Relaxed crystal structures

LiSmP4O12 (C2/c), relaxed in r2SCAN:
{"group": "C2/c", "cell": {"a": 16.391, "b": 7.043, "c": 9.708, "beta": 126.25}, "sites": [["Li", "4e", 0, 0.2044, 0.25], ["Sm", "4e", 0, 0.7019, 0.25], ["P", "8f", 0.138, 0.0554, 0.1625], ["P", "8f", 0.1476, 0.3456, 0.5967], ["O", "8f", 0.0651, 0.0047, 0.2024], ["O", "8f", 0.0724, 0.408, 0.4164], ["O", "8f", 0.1138, 0.2192, 0.0476], ["O", "8f", 0.1295, 0.3858, 0.7268], ["O", "8f", 0.1585, 0.1209, 0.5845], ["O", "8f", 0.2443, 0.083, 0.3443]]}

GaB2P3O12 (I-4), relaxed in r2SCAN:
{"group": "I-4", "cell": {"a": 4.427, "c": 21.36}, "sites": [["Ga", "2a", 0, 0, 0], ["P", "4f", 0, 0.5, 0.0966], ["B", "4e", 0, 0, 0.3267], ["P", "2d", 0, 0.5, 0.75], ["O", "8g", 0.1576, 0.2664, 0.0552], ["O", "8g", 0.7459, 0.3606, 0.1364], ["O", "8g", 0.6333, 0.7416, 0.211]]}

GaB2P3O12 (P-4), relaxed in r2SCAN:
{"group": "P-4", "cell": {"a": 4.431, "c": 21.252}, "sites": [["P", "1a", 0, 0, 0], ["P", "2f", 0.5, 0.5, 0.1909], ["P", "2e", 0, 0, 0.345], ["P", "1d", 0.5, 0.5, 0.5], ["Ga", "2g", 0, 0.5, 0.094], ["B", "2g", 0, 0.5, 0.7321], ["B", "2g", 0, 0.5, 0.4225], ["O", "4h", 0.1734, 0.2233, 0.0417], ["O", "4h", 0.7336, 0.3423, 0.1494], ["O", "4h", 0.6393, 0.754, 0.2308], ["O", "4h", 0.2586, 0.8673, 0.3058], ["O", "4h", 0.1316, 0.2582, 0.3843], ["O", "4h", 0.7583, 0.3687, 0.4607]]}

Ga4B6P7O28(PO4)3 (P-4), relaxed in r2SCAN:
{"group": "P-4", "cell": {"a": 4.457, "c": 35.696}, "sites": [["P", "1a", 0, 0, 0], ["P", "2f", 0.5, 0.5, 0.1113], ["P", "2e", 0, 0, 0.2245], ["P", "2f", 0.5, 0.5, 0.316], ["P", "2e", 0, 0, 0.408], ["P", "1d", 0.5, 0.5, 0.5], ["Ga", "2g", 0, 0.5, 0.0556], ["Ga", "2g", 0, 0.5, 0.833], ["B", "2g", 0, 0.5, 0.2702], ["B", "2g", 0, 0.5, 0.6381], ["B", "2g", 0, 0.5, 0.454], ["O", "4h", 0.172, 0.2231, 0.0247], ["O", "4h", 0.7232, 0.3281, 0.0865], ["O", "4h", 0.6714, 0.7231, 0.136], ["O", "4h", 0.2336, 0.8447, 0.1999], ["O", "4h", 0.1371, 0.2539, 0.2482], ["O", "4h", 0.7584, 0.3695, 0.2927], ["O", "4h", 0.6292, 0.7581, 0.3393], ["O", "4h", 0.2582, 0.8711, 0.3846], ["O", "4h", 0.1288, 0.2582, 0.4313], ["O", "4h", 0.7582, 0.3712, 0.4766]]}

Ga3B5P6O24(PO4)2 (P-4), relaxed in r2SCAN:
{"group": "P-4", "cell": {"a": 4.447, "c": 28.477}, "sites": [["Ga", "1a", 0, 0, 0], ["Ga", "2f", 0.5, 0.5, 0.1398], ["B", "2e", 0, 0, 0.2694], ["B", "2f", 0.5, 0.5, 0.3845], ["B", "1b", 0, 0, 0.5], ["P", "2g", 0, 0.5, 0.0698], ["P", "2g", 0, 0.5, 0.788], ["P", "2g", 0, 0.5, 0.3268], ["P", "2g", 0, 0.5, 0.5578], ["O", "4h", 0.1726, 0.2767, 0.0388], ["O", "4h", 0.7768, 0.3278, 0.1009], ["O", "4h", 0.6562, 0.7664, 0.1811], ["O", "4h", 0.2461, 0.8622, 0.2417], ["O", "4h", 0.1312, 0.2415, 0.2976], ["O", "4h", 0.742, 0.3701, 0.3561], ["O", "4h", 0.6296, 0.7418, 0.4129], ["O", "4h", 0.2418, 0.8705, 0.4716]]}

GaB2P3O12 (I-4), relaxed in r2SCAN:
{"group": "I-4", "cell": {"a": 4.433, "c": 63.645}, "sites": [["Ga", "2a", 0, 0, 0], ["Ga", "4e", 0, 0, 0.4373], ["B", "4e", 0, 0, 0.1207], ["B", "4e", 0, 0, 0.3277], ["B", "4e", 0, 0, 0.2241], ["P", "4f", 0, 0.5, 0.0313], ["P", "4f", 0, 0.5, 0.905], ["P", "4f", 0, 0.5, 0.1465], ["P", "4f", 0, 0.5, 0.8018], ["P", "2c", 0, 0.5, 0.25], ["O", "8g", 0.1738, 0.2767, 0.0174], ["O", "8g", 0.7768, 0.3266, 0.0452], ["O", "8g", 0.6576, 0.7663, 0.0812], ["O", "8g", 0.246, 0.8609, 0.1084], ["O", "8g", 0.1326, 0.2415, 0.1334], ["O", "8g", 0.7418, 0.3686, 0.1596], ["O", "8g", 0.6311, 0.7417, 0.1851], ["O", "8g", 0.2417, 0.869, 0.2114], ["O", "8g", 0.131, 0.2417, 0.2369]]}

GaB2P3O12 (C2), relaxed in r2SCAN:
{"group": "C2", "cell": {"a": 6.359, "b": 6.75, "c": 10.24, "beta": 108.01}, "sites": [["Ga", "2a", 0, 0, 0], ["P", "4c", 0.8622, 0.2587, 0.1882], ["P", "2b", 0, 0.7736, 0.5], ["B", "4c", 0.673, 0.025, 0.3423], ["O", "4c", 0.0353, 0.1169, 0.1661], ["O", "4c", 0.256, 0.8577, 0.0484], ["O", "4c", 0.6714, 0.1475, 0.4602], ["O", "4c", 0.6756, 0.1506, 0.226], ["O", "4c", 0.8732, 0.9019, 0.3776], ["O", "4c", 0.4721, 0.9039, 0.3043]]}
